Relaxed point defects in AlSCl7 (Pc)

Each is one defect in a periodic cell, named by the atoms that it adds and removes. Nearby atoms may have rearranged, and its site needn't be the most stable one. Unless it was free, the lattice is the bulk crystal's, which may come from another functional.

Be in place of one Al atom (Al7BeCl56S8, charge +1), loosely relaxed in r2SCAN+rVV10:
72
Lattice="-3.7464 0 -12.0602 13.0982 0 0.1814 6.5491 -12.4732 0.0907" pbc="T T T"
Al 9.266 -12.356 -11.87
Al 9.601 -6.226 -11.75
Be 2.891 -12.27 -11.342
Cl 6.243 -8.791 -10.694
Cl -0.129 -2.632 -10.688
Cl 5.828 -2.399 -10.552
Cl 12.787 -8.878 -10.528
Cl 2.12 -5.621 -10.11
S 4.635 -9.762 -9.981
Cl 8.73 -5.379 -10.026
Cl 8.703 -11.658 -9.923
S 11.144 -9.844 -9.901
S 4.359 -3.603 -9.916
S 11.307 -3.529 -9.865
Cl 15.331 -11.38 -9.62
Cl 5.356 -4.905 -8.774
Cl 11.928 -11.259 -8.737
Cl 5.488 -11.082 -8.747
Cl 3.837 -8.455 -8.706
Cl 10.425 -2.175 -8.692
Cl 10.362 -8.577 -8.563
Cl 12.013 -4.865 -8.568
Cl 3.442 -2.474 -8.55
Cl 6.814 -7.182 -7.481
Cl 6.624 -1.024 -7.461
Cl 0.178 -0.939 -7.381
Cl 13.295 -7.149 -7.255
Cl 3.423 -6.653 -6.166
Cl 9.838 -0.438 -6.228
Cl 10.003 -6.754 -6.058
Cl 3.394 -0.479 -6.078
Cl 7.72 -10.312 -5.953
Cl 7.72 -4.118 -6.043
Cl 14.05 -10.37 -5.892
Al 7.91 -6.254 -5.904
Cl 1.082 -4.105 -5.885
Al 7.739 -0.023 -5.939
Al 7.861 -12.447 -5.762
Al 14.428 -6.239 -5.694
Cl 4.825 -9.761 -4.78
Cl 11.257 -3.459 -4.756
Cl 4.725 -3.49 -4.691
Cl 11.246 -9.808 -4.561
S 9.58 -2.563 -4.099
Cl 7.229 -6.972 -4.004
Cl 7.15 -0.797 -4.02
S 9.612 -8.879 -3.88
S 16.302 -8.842 -3.864
S 3.141 -2.548 -3.927
Cl 0.641 -0.635 -3.922
Cl 13.814 -7.074 -3.804
Cl 10.344 -1.125 -2.948
Cl 4.026 -7.474 -2.846
Cl 8.936 -3.843 -2.691
Cl 3.976 -1.176 -2.747
Cl 8.831 -10.18 -2.58
Cl 10.399 -7.537 -2.623
Cl 2.479 -3.865 -2.562
Cl 15.602 -10.162 -2.527
Cl 5.484 -5.224 -1.484
Cl 12.413 -5.147 -1.463
Cl 11.841 -11.376 -1.295
Cl 12.253 -3.012 -0.765
Cl 6.48 -8.358 -0.151
Cl 15.103 -11.895 -0.111
Cl 12.916 -8.249 -0.069
Cl 8.689 -5.625 -0.121
Cl 11.767 -0.829 -0.099
Cl 8.376 -12.172 0.006
Al 6.61 -6.221 0.025
Cl 6.265 -2.019 -0.022
Cl 15.416 -5.789 0.124

Be in place of one Al atom (Al7BeCl56S8, atomic moments summing to 0.8 μB), relaxed in r2SCAN+rVV10:
72
Lattice="-3.7464 0 -12.0602 13.0982 0 0.1814 6.5491 -12.4732 0.0907" pbc="T T T"
Al 2.744 -6.181 -11.939
Al 9.295 -12.418 -11.833
Al 9.272 -6.182 -11.835
Cl 6.105 -9.032 -10.815
Cl -0.387 -2.631 -10.756
Cl 6.238 -2.652 -10.694
Cl 12.62 -8.798 -10.585
Cl 14.947 -11.796 -10.395
S 4.464 -9.933 -10.117
Cl 2.145 -5.463 -10.009
S 4.612 -3.595 -9.994
Cl 8.651 -11.705 -9.912
S 11.039 -9.801 -9.866
Cl 8.67 -5.451 -9.912
S 11.09 -3.601 -9.91
Cl 5.24 -11.303 -8.875
Cl 3.77 -8.595 -8.779
Cl 5.427 -4.961 -8.785
Cl 11.929 -11.141 -8.675
Cl 11.938 -4.96 -8.692
Cl 3.859 -2.303 -8.663
Cl 10.311 -2.342 -8.557
Cl 10.26 -8.542 -8.525
Cl 0.199 -0.983 -7.461
Cl 6.922 -0.915 -7.509
Cl 6.765 -7.224 -7.38
Cl 13.303 -7.256 -7.286
Cl 3.431 -6.744 -6.213
Cl 3.413 -0.49 -6.16
Cl 9.982 -6.711 -6.061
Cl 7.689 -10.345 -5.975
Cl 1.102 -4.162 -6.022
Cl 7.666 -4.128 -5.955
Cl 10.036 -0.484 -5.998
Al 1.32 -0.004 -5.937
Al 7.935 -0.017 -5.854
Cl 14.271 -10.359 -5.831
Al 7.885 -6.26 -5.842
Al 14.436 -6.295 -5.76
Cl 4.826 -9.772 -4.667
Cl 4.686 -3.583 -4.66
Cl 11.3 -9.827 -4.566
Cl 11.308 -3.562 -4.564
Cl 7.211 -0.799 -3.995
Cl 0.656 -0.679 -4.004
S 9.691 -8.861 -3.865
Cl 7.265 -6.987 -3.919
S 3.091 -2.599 -3.949
S 9.674 -2.636 -3.87
S 16.289 -8.825 -3.804
Cl 13.836 -7.032 -3.831
Cl 4.004 -7.43 -2.809
Cl 3.949 -1.242 -2.76
Cl 10.536 -7.492 -2.676
Cl 8.891 -3.953 -2.587
Cl 2.331 -3.868 -2.609
Cl 10.474 -1.314 -2.597
Cl 8.941 -10.139 -2.513
Cl 15.571 -10.115 -2.443
Cl 5.375 -5.179 -1.397
Cl 11.932 -11.461 -1.319
Cl 11.897 -5.231 -1.318
Cl 18.542 -11.647 -0.965
Cl 8.58 -12.016 -0.093
Cl 8.595 -5.769 -0.104
Be 0.215 -0.255 -0.053
Cl 15.135 -11.924 0.018
Cl 6.228 -8.305 -0.042
Cl 15.116 -5.751 -0.024
Cl 6.319 -2.075 0.017
Cl 12.784 -8.316 0.134
Cl 13.098 -2.184 0.091
